Relaxed point defects in BInCdO4 (Pnma)

Each is one defect in a periodic cell, named by the atoms that it adds and removes. Nearby atoms may have rearranged, and its site needn't be the most stable one. Unless it was free, the lattice is the bulk crystal's, which may come from another functional.

One interstitial Cd atom (B12Cd13In12O48, charge +1, atomic moments summing to 0.7 μB), loosely relaxed in r2SCAN:
85
Lattice="0 0 9.5614 10.1675 0 0 0 10.2541 0" pbc="T T T"
Cd 9.656 0.812 0.001
O 7.698 2.625 0.058
O 7.607 5.981 0.06
O 7.685 9.324 0.07
In 3.974 2.579 0.639
In 3.965 9.38 0.644
In 3.945 5.974 0.833
O 5.185 0.851 1.05
O 9.667 5.976 1.149
O 5.175 4.241 1.196
O 5.162 7.714 1.201
B 8.278 2.626 1.328
B 8.319 5.978 1.272
B 8.247 9.314 1.347
O 9.657 2.502 1.425
O 9.624 9.428 1.471
Cd 0.929 4.29 1.551
Cd 0.929 7.665 1.554
Cd 1.361 0.87 2.071
O 2.423 5.978 2.335
O 2.721 2.602 2.376
O 2.702 9.37 2.374
O 7.554 2.63 2.491
O 7.648 5.979 2.476
O 7.517 9.32 2.505
Cd 6.049 0.854 3.122
Cd 6 4.288 3.273
Cd 5.983 7.666 3.285
O 4.531 5.97 3.374
B 3.187 5.975 3.495
B 3.33 2.563 3.626
O 0.091 4.296 3.617
O 0.092 7.651 3.62
B 3.319 9.402 3.622
O 0.102 0.855 3.762
O 4.671 2.5 3.799
O 4.66 9.466 3.787
In 9.043 9.372 4.035
In 9.036 2.585 4.052
In 9.019 5.974 4.119
O 7.698 0.853 4.808
O 2.528 2.574 4.766
O 7.719 4.281 4.844
O 2.588 5.978 4.757
O 7.724 7.67 4.846
O 2.524 9.383 4.766
In 1.246 4.298 5.424
In 1.246 7.659 5.424
In 1.217 0.851 5.631
O 5.592 4.395 5.847
O 5.585 7.565 5.823
O 0.003 2.618 5.859
O 0.001 9.341 5.85
B 6.937 4.353 5.998
O 10.164 5.978 5.974
B 6.93 7.599 5.99
B 7.097 0.849 6.054
O 5.76 0.849 6.218
Cd 4.303 2.604 6.296
Cd 4.299 9.353 6.296
Cd 4.115 5.98 6.515
O 2.925 0.851 7.086
O 2.517 4.264 7.142
O 2.51 7.69 7.145
O 7.565 4.367 7.235
O 7.544 7.577 7.233
O 7.856 0.845 7.253
Cd 9.13 2.822 7.701
Cd 9.107 9.114 7.672
O 0.79 0.867 7.903
Cd 9.354 5.978 8.072
B 2.128 0.858 8.204
O 5.112 2.624 8.389
B 1.884 4.236 8.366
B 1.877 7.724 8.368
O 5.104 9.328 8.392
O 0.525 4.204 8.538
O 5.016 5.976 8.521
O 0.516 7.765 8.54
In 6.24 0.847 8.705
In 6.295 4.314 8.948
In 6.286 7.64 8.954
O 2.562 0.855 9.528
O 2.635 4.241 9.549
O 2.628 7.712 9.55

One interstitial B atom (B13Cd12In12O48, charge +3), relaxed in r2SCAN:
85
Lattice="0 0 9.5614 10.1675 0 0 0 10.2541 0" pbc="T T T"
O 7.668 2.564 0.005
O 2.607 7.694 0.01
O 7.529 5.925 0.08
O 7.528 9.457 0.08
In 3.607 2.565 0.263
In 3.876 6.028 0.82
In 3.878 9.36 0.82
O 5.181 7.693 1.138
O 5.212 1.317 1.2
O 5.215 3.807 1.202
O 9.61 5.996 1.158
O 9.611 9.389 1.156
B 8.01 2.563 1.336
B 8.266 5.954 1.269
B 8.266 9.429 1.269
Cd 0.81 0.855 1.526
Cd 0.809 4.275 1.525
Cd 0.848 7.693 1.576
O 9.273 2.564 1.797
B 5.538 2.561 1.904
O 2.562 2.565 2.171
O 6.98 2.56 2.318
O 2.349 5.964 2.323
O 2.351 9.421 2.324
O 7.625 5.946 2.509
O 7.625 9.434 2.509
O 4.747 2.562 3.216
O 4.487 6.004 3.2
Cd 6.055 7.69 3.182
O 4.487 9.376 3.205
B 3.317 2.563 3.303
Cd 6.03 0.579 3.511
Cd 6.029 4.546 3.509
B 3.136 5.985 3.458
B 3.137 9.397 3.46
O 0.14 0.804 3.633
O 0.14 4.324 3.632
O 0.094 7.691 3.701
In 9.139 2.564 4.034
In 9.059 5.997 4.128
In 9.059 9.385 4.128
O 2.786 2.563 4.581
O 7.812 0.933 4.847
O 7.811 4.195 4.846
O 2.641 5.985 4.752
O 7.631 7.692 4.848
O 2.639 9.395 4.753
In 1.281 0.825 5.402
In 1.281 4.304 5.4
In 1.207 7.691 5.541
O 5.671 0.784 5.831
O 0.139 2.565 5.85
O 5.67 4.343 5.828
B 7.036 0.878 6.016
B 7.034 4.25 6.015
O 0.01 5.961 5.969
O 5.562 7.69 6.018
O 0.01 9.421 5.97
B 6.928 7.691 6.062
Cd 4.252 2.563 6.266
Cd 4.151 5.977 6.524
Cd 4.151 9.403 6.523
O 2.507 0.847 7.127
O 2.505 4.282 7.127
O 7.642 0.893 7.243
O 7.64 4.235 7.243
O 2.598 7.691 7.157
O 7.619 7.692 7.271
Cd 9.265 2.565 7.799
Cd 9.279 5.985 8.032
Cd 9.28 9.397 8.034
B 1.82 0.815 8.323
O 5.054 2.565 8.281
B 1.819 4.315 8.324
O 0.546 7.691 8.41
B 1.9 7.692 8.367
O 0.483 0.922 8.523
O 0.483 4.207 8.526
O 5.011 5.894 8.579
O 5.011 9.488 8.578
In 6.297 0.881 8.879
In 6.298 4.247 8.88
In 6.253 7.692 8.891
O 2.584 0.744 9.516
O 2.585 4.388 9.516

One interstitial In atom (B12Cd12In13O48, charge +3), loosely relaxed in r2SCAN:
85
Lattice="0 0 9.5614 10.1675 0 0 0 10.2541 0" pbc="T T T"
In 3.923 5.977 0.64
In 3.936 9.369 0.647
In 3.941 2.58 0.654
O 5.222 0.845 1.005
B 8.378 2.477 1.146
O 9.722 2.473 1.089
O 5.159 4.276 1.143
O 5.161 7.679 1.148
B 8.386 9.48 1.139
O 9.73 9.486 1.057
B 8.253 5.984 1.267
O 9.59 5.991 1.43
Cd 0.891 4.289 1.467
Cd 0.902 7.676 1.472
Cd 0.991 0.852 1.682
O 2.568 2.625 2.282
O 2.529 5.979 2.26
O 2.596 9.357 2.3
O 7.682 2.424 2.373
O 7.467 5.982 2.417
O 7.703 9.54 2.369
In 6.266 0.846 2.767
Cd 5.987 4.307 3.21
Cd 5.982 7.653 3.216
O 4.676 2.351 3.396
B 3.285 2.585 3.435
O 4.698 9.631 3.444
O 0.067 4.229 3.531
B 3.198 5.981 3.463
O 0.083 7.744 3.537
B 3.305 9.41 3.458
O 4.548 5.977 3.58
O 0.093 0.857 3.74
In 9.024 5.99 3.886
In 9.022 2.58 4.07
In 9.029 9.387 4.074
O 7.5 0.857 4.692
O 2.698 2.633 4.705
O 7.696 4.219 4.745
O 2.503 5.987 4.688
O 7.706 7.751 4.742
O 2.702 9.376 4.722
Cd 4.29 0.906 5.064
In 1.173 4.327 5.33
In 1.18 7.645 5.346
In 1.05 0.857 5.684
O 5.583 4.189 5.742
O 5.595 7.742 5.736
O 10.068 5.986 5.761
O 10.159 2.655 5.901
B 6.947 4.219 5.931
B 6.957 7.734 5.929
O 10.16 9.316 5.907
B 7.139 0.84 6.046
Cd 4.274 5.983 6.223
O 5.826 0.804 6.423
Cd 4.033 8.993 6.699
Cd 3.994 3.01 6.751
O 2.773 0.88 7.043
O 7.999 0.856 7.116
O 2.37 4.42 7.083
O 2.405 7.575 7.08
O 7.568 4.26 7.159
O 7.574 7.699 7.159
Cd 9.181 5.98 7.767
Cd 9.344 2.623 7.984
Cd 9.355 9.34 7.995
O 0.669 0.858 8.066
B 2.008 0.864 8.244
B 1.786 4.362 8.341
O 5.069 5.972 8.349
B 1.803 7.607 8.331
O 5.128 2.6 8.466
O 0.448 4.39 8.548
O 0.464 7.565 8.519
O 5.117 9.34 8.465
In 6.347 0.842 8.654
In 6.353 4.303 8.912
In 6.347 7.647 8.907
O 2.606 0.854 9.494
O 7.637 2.537 9.531
O 2.622 4.262 9.455
O 2.621 7.696 9.462
O 7.633 9.414 9.531
O 7.673 5.978 9.556

One interstitial In atom (B12Cd12In13O48, charge +1), loosely relaxed in r2SCAN:
85
Lattice="0 0 9.5614 10.1675 0 0 0 10.2541 0" pbc="T T T"
O 7.569 2.606 0
O 7.568 9.365 0.008
In 3.929 5.985 0.613
In 3.944 2.619 0.807
In 3.94 9.359 0.793
O 9.724 2.508 0.92
O 9.726 9.422 0.93
O 5.223 0.855 1.06
B 8.39 2.556 1.108
O 5.204 4.353 1.105
O 5.191 7.633 1.114
B 8.39 9.401 1.116
B 8.263 5.988 1.251
O 9.611 5.983 1.363
Cd 0.879 4.292 1.468
Cd 0.901 7.656 1.485
Cd 0.906 0.837 1.589
O 2.251 2.579 2.24
O 2.583 5.977 2.29
O 2.303 9.368 2.255
O 7.806 2.511 2.377
O 7.516 5.99 2.424
O 7.805 9.46 2.385
In 6.459 0.855 2.743
O 4.345 2.831 3.163
Cd 6 4.316 3.194
Cd 5.998 7.658 3.204
O 4.396 9.201 3.232
B 3.012 2.697 3.38
B 3.052 9.281 3.409
B 3.23 5.98 3.504
O 0.072 4.243 3.58
O 0.081 7.715 3.584
O 0.089 0.85 3.698
O 4.573 5.989 3.676
In 9.025 5.983 3.946
In 9.052 2.565 4.146
In 9.058 9.387 4.15
Cd 4.672 0.92 4.547
O 2.557 2.544 4.698
O 2.488 5.974 4.704
O 2.553 9.407 4.712
O 7.688 4.233 4.753
O 7.697 7.724 4.758
O 7.818 0.844 4.956
In 1.181 4.317 5.405
In 1.185 7.642 5.411
In 1.153 0.85 5.598
O 5.587 4.163 5.794
O 10.082 5.978 5.824
O 5.599 7.788 5.802
B 6.948 4.213 5.944
O 0.028 2.626 5.954
B 6.958 7.745 5.95
O 0.029 9.333 5.959
B 7.223 0.847 6.201
Cd 4.272 5.985 6.226
O 5.855 0.849 6.419
Cd 4.052 2.785 6.63
Cd 4.077 9.203 6.591
O 2.797 0.863 7.048
O 2.49 4.348 7.084
O 2.512 7.624 7.081
O 7.591 4.256 7.161
O 7.601 7.711 7.168
O 7.955 0.851 7.37
Cd 9.191 5.979 7.828
Cd 9.381 2.586 8.038
Cd 9.379 9.363 8.042
O 0.715 0.846 8.116
B 2.057 0.854 8.266
B 1.862 4.348 8.323
O 5.073 5.986 8.308
B 1.872 7.617 8.314
O 0.524 7.563 8.443
O 5.03 2.619 8.509
O 0.515 4.389 8.467
O 5.027 9.348 8.497
In 6.235 0.855 8.703
In 6.308 4.301 8.862
In 6.305 7.673 8.859
O 2.671 0.853 9.504
O 2.637 4.299 9.481
O 2.633 7.67 9.482
O 7.661 5.99 9.553

One interstitial In atom (B12Cd12In13O48, charge +2, atomic moments summing to 0.7 μB), loosely relaxed in r2SCAN:
85
Lattice="0 0 9.5614 10.1675 0 0 0 10.2541 0" pbc="T T T"
In 3.943 2.586 0.658
In 3.927 5.982 0.65
In 3.939 9.373 0.651
O 5.228 0.85 1.004
B 8.377 2.483 1.143
O 9.72 2.474 1.066
O 5.166 4.284 1.143
O 5.166 7.68 1.145
B 8.38 9.476 1.14
O 9.724 9.484 1.056
B 8.253 5.984 1.264
O 9.59 5.987 1.422
Cd 0.893 4.286 1.47
Cd 0.9 7.678 1.474
Cd 0.993 0.853 1.685
O 2.554 2.641 2.275
O 2.521 5.983 2.263
O 2.57 9.334 2.283
O 7.692 2.426 2.373
O 7.468 5.984 2.414
O 7.7 9.538 2.372
In 6.26 0.853 2.774
Cd 5.983 4.309 3.217
Cd 5.981 7.657 3.219
O 4.666 2.384 3.379
B 3.276 2.62 3.43
B 3.285 9.362 3.442
O 4.676 9.594 3.407
O 0.06 4.228 3.53
B 3.197 5.985 3.464
O 0.068 7.739 3.533
O 4.546 5.983 3.567
O 0.097 0.856 3.739
In 9.023 5.985 3.891
In 9.024 2.576 4.08
In 9.028 9.388 4.082
O 7.519 0.853 4.701
O 2.691 2.7 4.694
O 7.702 4.226 4.746
O 2.506 5.986 4.687
O 7.706 7.738 4.745
O 2.69 9.288 4.703
Cd 4.307 0.882 5.031
In 1.184 4.325 5.327
In 1.187 7.644 5.335
In 1.071 0.853 5.676
O 5.592 4.222 5.747
O 5.597 7.732 5.746
O 10.075 5.984 5.765
O 10.166 2.652 5.908
B 6.953 4.235 5.932
B 6.957 7.723 5.932
O 10.165 9.313 5.911
B 7.159 0.847 6.058
Cd 4.255 5.984 6.241
O 5.847 0.838 6.434
Cd 3.999 2.983 6.714
Cd 4.017 9.003 6.689
O 2.759 0.863 7.064
O 8.025 0.851 7.124
O 2.384 4.429 7.089
O 2.401 7.552 7.087
O 7.577 4.266 7.159
O 7.58 7.692 7.16
Cd 9.186 5.979 7.768
Cd 9.354 2.621 7.995
Cd 9.358 9.338 7.999
O 0.657 0.854 8.098
B 1.997 0.857 8.262
B 1.797 4.372 8.343
B 1.805 7.595 8.337
O 5.069 5.978 8.354
O 5.114 2.614 8.461
O 0.458 4.396 8.547
O 0.465 7.562 8.532
O 5.111 9.342 8.459
In 6.336 0.85 8.647
In 6.346 4.305 8.904
In 6.343 7.653 8.902
O 2.604 0.855 9.51
O 7.629 2.546 9.532
O 2.625 4.276 9.463
O 2.623 7.688 9.466
O 7.628 9.413 9.532
O 7.674 5.98 9.553

O in place of one Cd atom (B12Cd11In12O49, charge -2), relaxed in r2SCAN:
84
Lattice="0 0 9.5614 10.1675 0 0 0 10.2541 0" pbc="T T T"
O 7.575 5.997 0.038
O 7.32 9.471 -0.001
O 7.413 2.523 0.06
In 3.817 9.433 0.638
In 3.836 2.561 0.676
In 3.861 5.988 0.695
O 9.368 8.86 0.809
O 9.547 2.762 0.931
O 5.068 0.863 1.124
O 9.688 5.947 1.121
O 5.083 7.703 1.083
B 8.119 9.217 1.121
B 8.248 2.601 1.19
O 5.108 4.286 1.172
B 8.338 5.974 1.223
Cd 0.918 4.163 1.648
Cd 0.914 7.842 1.69
O 2.521 6.011 2.341
O 2.712 2.878 2.411
O 7.646 5.961 2.436
O 2.712 9.129 2.391
O 7.536 9.277 2.392
O 7.659 2.543 2.459
O 10.073 0.234 2.762
Cd 6.037 0.823 3.104
Cd 5.959 7.675 3.118
Cd 5.964 4.246 3.219
O 0.451 1.3 3.62
B 3.289 2.671 3.621
B 3.178 6.004 3.552
B 3.262 9.316 3.616
O 0.046 4.29 3.677
O 4.546 6 3.659
O 0.038 7.61 3.699
O 4.646 2.48 3.795
O 4.624 9.415 3.841
In 8.938 9.301 4.04
In 8.997 2.591 4.107
In 8.976 5.951 4.102
O 2.459 5.999 4.749
O 7.699 0.837 4.806
O 2.532 2.692 4.799
O 7.655 4.259 4.828
O 7.59 7.655 4.815
O 2.456 9.366 4.762
In 1.155 4.284 5.536
In 1.162 0.869 5.603
In 1.117 7.698 5.569
O 10.062 5.963 5.945
O 10.042 9.441 5.852
O 10.08 2.587 5.969
O 5.607 4.314 5.952
B 6.957 4.281 6.049
B 7.089 0.862 6.077
B 6.987 7.673 6.074
O 5.736 0.875 6.172
O 5.638 7.665 6.164
Cd 4.223 2.577 6.322
Cd 4.164 5.977 6.337
Cd 4.216 9.429 6.27
O 2.704 0.883 7.061
O 2.629 4.325 7.109
O 2.7 7.688 7.068
O 7.723 7.703 7.248
O 7.802 0.869 7.263
O 7.624 4.27 7.254
O 0.587 7.691 8.041
O 0.617 0.811 8.109
Cd 9.318 2.545 8.125
Cd 9.275 5.993 8.056
Cd 9.274 9.399 8.071
O 0.553 4.304 8.231
B 1.929 7.686 8.222
B 1.967 0.859 8.263
B 1.902 4.315 8.287
O 4.973 2.625 8.413
O 5.002 5.96 8.435
O 4.924 9.415 8.374
In 6.165 0.882 8.759
In 6.175 7.714 8.769
In 6.248 4.284 8.906
O 2.599 0.884 9.477
O 2.541 4.304 9.525
O 2.491 7.684 9.492

O in place of one Cd atom (B12Cd11In12O49, charge -4), loosely relaxed in r2SCAN:
84
Lattice="0 0 9.5614 10.1675 0 0 0 10.2541 0" pbc="T T T"
O 7.392 2.533 0.006
O 7.39 9.428 0.006
In 3.805 2.534 0.692
In 3.889 5.981 0.695
In 3.805 9.428 0.693
O 9.508 2.783 0.934
O 9.509 9.177 0.93
O 5.112 0.854 1.081
O 5.139 4.286 1.102
O 5.139 7.675 1.098
B 8.198 2.624 1.158
B 8.324 5.982 1.209
O 9.678 5.982 1.169
B 8.198 9.336 1.155
Cd 0.942 4.151 1.626
Cd 0.943 7.811 1.629
O 2.491 5.981 2.288
O 7.593 2.562 2.413
O 2.793 3.08 2.402
O 7.602 5.982 2.401
O 2.793 8.881 2.403
O 7.595 9.397 2.411
O 3.025 0.854 3.141
Cd 5.912 0.852 3.152
Cd 5.868 4.202 3.187
Cd 5.871 7.76 3.179
B 3.201 2.234 3.523
B 3.161 5.981 3.49
B 3.2 9.727 3.523
O 10.098 0.853 3.644
O 10.129 4.261 3.616
O 4.525 5.983 3.586
O 10.128 7.703 3.619
O 4.637 2.509 3.919
O 4.636 9.448 3.918
In 8.946 5.981 4.037
In 8.944 2.53 4.066
In 8.944 9.432 4.065
O 2.446 5.979 4.689
O 2.391 2.566 4.758
O 7.579 4.284 4.795
O 7.576 7.68 4.795
O 2.39 9.393 4.759
O 7.546 0.854 4.853
In 1.149 0.855 5.411
In 1.147 4.237 5.422
In 1.147 7.723 5.426
O 10.031 2.588 5.919
O 10.086 5.98 5.852
O 10.032 9.375 5.918
B 6.943 4.295 6.037
B 6.946 7.668 6.039
B 7.022 0.854 6.136
O 5.594 4.324 6.081
O 5.597 7.639 6.095
Cd 4.151 2.555 6.247
Cd 4.152 9.407 6.245
Cd 4.113 5.981 6.323
O 5.682 0.854 6.351
O 2.631 0.854 7.045
O 2.577 4.329 7.046
O 2.583 7.634 7.045
O 7.666 4.274 7.221
O 7.674 7.689 7.221
O 7.802 0.854 7.281
Cd 9.238 5.981 7.948
Cd 9.302 2.55 8.079
Cd 9.303 9.411 8.079
O 0.577 0.853 8.177
O 0.525 4.317 8.23
B 1.876 4.327 8.243
O 0.528 7.645 8.219
B 1.878 7.635 8.24
B 1.931 0.854 8.253
O 4.903 2.611 8.393
O 4.993 5.979 8.406
O 4.9 9.352 8.395
In 6.121 0.854 8.735
In 6.199 4.263 8.813
In 6.195 7.697 8.805
O 2.604 0.855 9.457
O 2.544 4.324 9.458
O 2.542 7.637 9.457
O 7.607 5.98 9.557

O in place of one Cd atom (B12Cd11In12O49, charge -1, atomic moments summing to 0.9 μB), loosely relaxed in r2SCAN:
84
Lattice="0 0 9.5614 10.1675 0 0 0 10.2541 0" pbc="T T T"
O 7.577 5.986 0.029
O 7.371 9.438 0.022
O 7.423 2.519 0.069
In 3.838 2.545 0.676
In 3.861 5.974 0.684
In 3.818 9.428 0.656
O 9.557 2.751 0.941
O 9.469 9.005 0.864
O 9.686 5.949 1.118
O 5.077 7.698 1.091
B 8.185 9.261 1.143
O 5.074 0.851 1.152
B 8.256 2.601 1.197
O 5.097 4.271 1.164
B 8.332 5.974 1.215
Cd 0.924 4.154 1.642
Cd 0.926 7.754 1.649
O 2.52 5.994 2.331
O 2.695 2.834 2.413
O 7.644 5.978 2.43
O 2.662 9.166 2.393
O 7.601 9.334 2.418
O 7.662 2.543 2.467
O 9.976 0.413 2.79
Cd 5.95 7.681 3.113
Cd 6.007 0.837 3.15
Cd 5.937 4.265 3.209
O 0.492 1.304 3.529
B 3.174 5.997 3.547
B 3.268 2.642 3.628
B 3.24 9.332 3.611
O 0.036 4.283 3.672
O 4.539 6.005 3.662
O 0.033 7.652 3.682
O 4.627 2.507 3.823
O 4.605 9.401 3.825
In 8.92 2.669 4.144
In 8.983 5.966 4.08
In 8.891 9.259 4.108
O 2.445 5.991 4.738
O 7.752 0.845 4.805
O 2.489 2.617 4.797
O 7.627 4.304 4.827
O 7.573 7.645 4.814
O 2.445 9.401 4.768
In 1.155 4.276 5.532
In 1.135 7.7 5.555
In 1.193 0.865 5.666
O 10.053 9.455 5.84
O 10.064 2.547 5.909
O 10.065 5.973 5.919
O 5.598 4.313 5.983
O 5.749 0.859 6.088
B 7.097 0.856 6.069
B 6.944 4.294 6.061
B 6.975 7.667 6.083
O 5.629 7.654 6.166
Cd 4.236 2.563 6.32
Cd 4.153 5.975 6.338
Cd 4.229 9.42 6.279
O 2.758 0.871 7.093
O 2.64 4.297 7.088
O 2.692 7.692 7.061
O 7.725 7.707 7.246
O 7.785 0.861 7.27
O 7.635 4.257 7.252
Cd 9.27 5.981 8.033
O 0.58 7.691 8.049
O 0.641 0.83 8.059
Cd 9.305 2.534 8.123
Cd 9.287 9.406 8.08
O 0.55 4.274 8.163
B 1.926 7.685 8.219
B 1.991 0.857 8.274
B 1.901 4.287 8.26
O 4.984 2.592 8.416
O 5.005 5.955 8.435
O 4.948 9.413 8.391
In 6.186 0.865 8.806
In 6.187 7.701 8.785
In 6.242 4.267 8.898
O 2.577 0.871 9.507
O 2.522 4.285 9.506
O 2.5 7.674 9.482

O in place of one Cd atom (B12Cd11In12O49, charge -3, atomic moments summing to 0.9 μB), loosely relaxed in r2SCAN:
84
Lattice="0 0 9.5614 10.1675 0 0 0 10.2541 0" pbc="T T T"
O 7.396 2.533 0.01
O 7.599 5.98 0.004
O 7.394 9.43 0.009
In 3.809 2.537 0.67
In 3.879 5.98 0.695
In 3.807 9.427 0.67
O 9.517 2.742 0.941
O 9.516 9.215 0.937
O 5.108 0.854 1.076
O 5.119 4.274 1.117
O 5.118 7.689 1.112
B 8.205 2.607 1.16
B 8.309 5.981 1.218
O 9.661 5.982 1.193
B 8.205 9.352 1.158
Cd 0.911 4.169 1.594
Cd 0.912 7.793 1.597
O 2.493 5.982 2.295
O 7.6 2.557 2.418
O 2.707 2.983 2.377
O 7.584 5.981 2.411
O 2.708 8.982 2.378
O 7.601 9.402 2.417
Cd 5.974 0.851 3.109
O 3.213 0.854 3.191
Cd 5.915 4.232 3.182
Cd 5.916 7.729 3.178
B 3.187 2.309 3.549
B 3.169 5.981 3.495
O 10.147 4.26 3.613
O 4.533 5.982 3.578
O 10.146 7.703 3.617
B 3.191 9.653 3.552
O 10.151 0.852 3.682
O 4.615 2.526 3.871
O 4.617 9.43 3.874
In 8.957 5.98 4.034
In 8.971 2.528 4.06
In 8.968 9.435 4.06
O 2.46 5.979 4.697
O 7.549 0.854 4.83
O 2.393 2.556 4.762
O 7.598 4.277 4.788
O 7.597 7.686 4.789
O 2.393 9.405 4.763
In 1.146 4.248 5.429
In 1.148 7.712 5.434
In 1.107 0.856 5.521
O 10.03 2.608 5.935
O 10.086 5.981 5.852
O 10.032 9.354 5.933
O 5.578 4.313 6.007
B 6.931 4.291 6.017
O 5.583 7.646 6.023
B 6.935 7.671 6.02
B 7.009 0.855 6.111
O 5.665 0.855 6.299
Cd 4.146 2.561 6.272
Cd 4.116 5.979 6.339
Cd 4.149 9.4 6.271
O 2.659 0.854 7.059
O 2.563 4.317 7.057
O 2.569 7.645 7.057
O 7.63 4.282 7.214
O 7.639 7.682 7.216
O 7.784 0.854 7.261
Cd 9.219 5.98 7.925
O 0.585 0.853 8.132
Cd 9.294 2.556 8.086
Cd 9.294 9.404 8.086
B 1.937 0.854 8.257
O 0.513 4.326 8.263
B 1.864 4.322 8.255
O 0.517 7.635 8.255
B 1.867 7.639 8.254
O 4.921 2.615 8.389
O 5.001 5.98 8.415
O 4.922 9.349 8.39
In 6.132 0.857 8.727
In 6.208 4.265 8.834
In 6.208 7.696 8.827
O 2.587 0.855 9.471
O 2.546 4.313 9.468
O 2.545 7.65 9.469

O in place of one Cd atom (B12Cd11In12O49, charge +1, atomic moments summing to 0.9 μB), loosely relaxed in r2SCAN:
84
Lattice="0 0 9.5614 10.1675 0 0 0 10.2541 0" pbc="T T T"
O 7.466 2.542 0.023
O 7.656 5.963 0.02
O 7.773 9.298 0.104
In 3.84 2.535 0.653
In 3.901 5.973 0.727
In 3.881 9.414 0.691
O 9.583 2.671 0.923
O 5.153 0.855 1.121
O 5.108 4.245 1.129
B 8.254 2.573 1.167
O 5.14 7.7 1.192
O 9.715 9.852 1.201
B 8.302 5.961 1.261
O 9.658 5.96 1.336
B 8.276 9.559 1.326
Cd 0.949 4.16 1.63
Cd 0.971 7.687 1.586
O 0.269 0.634 2.03
O 2.469 5.953 2.311
O 7.688 2.479 2.427
O 2.655 2.72 2.378
O 7.54 5.963 2.431
O 2.661 9.174 2.397
O 7.65 9.492 2.508
Cd 5.959 0.885 3.173
Cd 5.935 4.263 3.176
O 10.053 0.713 3.304
Cd 5.882 7.663 3.265
B 3.154 5.954 3.516
B 3.223 2.579 3.601
O 4.506 5.936 3.569
O 10.139 7.754 3.573
B 3.248 9.367 3.606
O 0.022 4.214 3.657
O 4.582 2.538 3.838
O 4.602 9.468 3.812
In 8.996 5.961 3.972
In 8.873 2.626 4.15
In 8.812 9.275 4.255
O 2.452 5.987 4.727
O 2.416 2.51 4.756
O 7.6 4.262 4.799
O 7.59 7.623 4.832
O 2.457 9.411 4.776
O 7.694 0.842 4.854
In 1.188 7.69 5.374
In 1.132 4.256 5.511
In 1.266 0.841 5.694
O 10.076 2.454 5.839
O 10.072 6.02 5.834
O 10.116 9.435 5.855
B 6.942 4.296 6.046
O 5.596 4.361 6.04
O 5.538 7.631 5.952
B 7.06 0.848 6.115
B 6.885 7.643 6.057
O 5.719 0.858 6.18
Cd 4.226 2.585 6.286
Cd 4.088 5.991 6.433
Cd 4.227 9.39 6.369
O 2.82 0.823 7.125
O 2.61 4.264 7.059
O 2.411 7.685 7.117
O 7.673 4.247 7.225
O 7.592 7.71 7.239
O 7.792 0.828 7.297
Cd 9.233 6.012 7.91
Cd 9.31 9.425 7.95
O 0.682 0.846 8.051
Cd 9.318 2.542 8.052
O 0.518 4.306 8.139
B 1.879 4.283 8.244
B 2.032 0.827 8.293
O 4.979 2.602 8.394
B 1.812 7.698 8.359
O 5.032 6.006 8.466
O 5.108 9.357 8.456
O 0.453 7.726 8.563
In 6.171 0.894 8.76
In 6.226 4.28 8.837
In 6.297 7.666 8.963
O 2.612 0.817 9.527
O 2.504 4.273 9.482
O 2.601 7.684 9.512

O in place of one B atom (B11Cd12In12O49, charge +1), loosely relaxed in r2SCAN:
84
Lattice="0 0 9.5614 10.1675 0 0 0 10.2541 0" pbc="T T T"
O 7.56 2.564 0.012
O 7.595 5.984 0.032
O 7.551 9.406 0.034
In 3.92 2.619 0.68
In 3.896 5.976 0.709
In 3.935 9.338 0.731
O 5.079 0.866 1.093
O 9.664 2.521 1.064
O 5.148 4.285 1.147
O 9.647 9.42 1.116
B 8.307 2.543 1.199
B 8.291 5.977 1.249
O 9.646 5.965 1.208
O 5.156 7.665 1.165
B 8.291 9.412 1.226
Cd 0.895 7.688 1.55
Cd 0.89 0.843 1.65
Cd 0.902 4.248 1.551
O 2.566 2.482 2.33
O 2.5 5.964 2.317
O 7.657 2.549 2.422
O 2.551 9.423 2.352
O 7.63 9.407 2.445
O 7.601 5.982 2.452
Cd 6.032 0.856 3.12
Cd 5.999 4.284 3.205
Cd 5.99 7.68 3.235
B 3.244 2.497 3.543
B 3.197 5.973 3.518
O 10.162 0.848 3.647
O 4.597 2.539 3.64
O 0.074 4.232 3.628
O 4.549 5.977 3.572
O 0.064 7.71 3.628
B 3.233 9.435 3.556
O 4.589 9.435 3.635
In 9.022 5.97 4.046
In 8.962 2.569 4.103
In 8.965 9.381 4.106
O 2.499 5.977 4.737
O 7.618 0.855 4.82
O 2.518 2.479 4.754
O 7.687 4.267 4.805
O 7.69 7.683 4.818
O 2.511 9.444 4.767
In 1.144 0.848 5.426
In 1.179 4.269 5.468
In 1.179 7.687 5.462
O 10.118 2.548 5.932
O 5.611 4.338 5.909
O 10.115 5.979 5.896
O 5.606 7.652 5.91
O 10.124 9.406 5.941
B 6.962 4.304 6.004
B 6.958 7.667 6.013
O 5.613 0.862 6.107
B 6.97 0.858 6.056
Cd 4.239 2.634 6.305
Cd 4.22 9.361 6.319
Cd 4.144 5.994 6.378
O 2.559 4.254 7.094
O 2.535 7.708 7.108
O 2.533 0.927 7.168
O 7.71 0.859 7.239
O 7.627 4.295 7.219
O 7.617 7.676 7.231
Cd 9.21 2.639 7.954
Cd 9.263 5.991 7.967
Cd 9.189 9.333 7.966
O 1.838 0.344 8.295
B 1.874 4.25 8.301
B 1.867 7.702 8.323
O 0.564 0.823 8.396
O 5.015 2.59 8.402
O 0.519 4.278 8.375
O 5.021 5.984 8.433
O 0.511 7.696 8.425
O 5.002 9.374 8.419
In 6.219 0.853 8.796
In 6.266 4.287 8.869
In 6.261 7.681 8.878
O 2.569 0.787 9.549
O 2.584 4.244 9.513
O 2.593 7.694 9.524
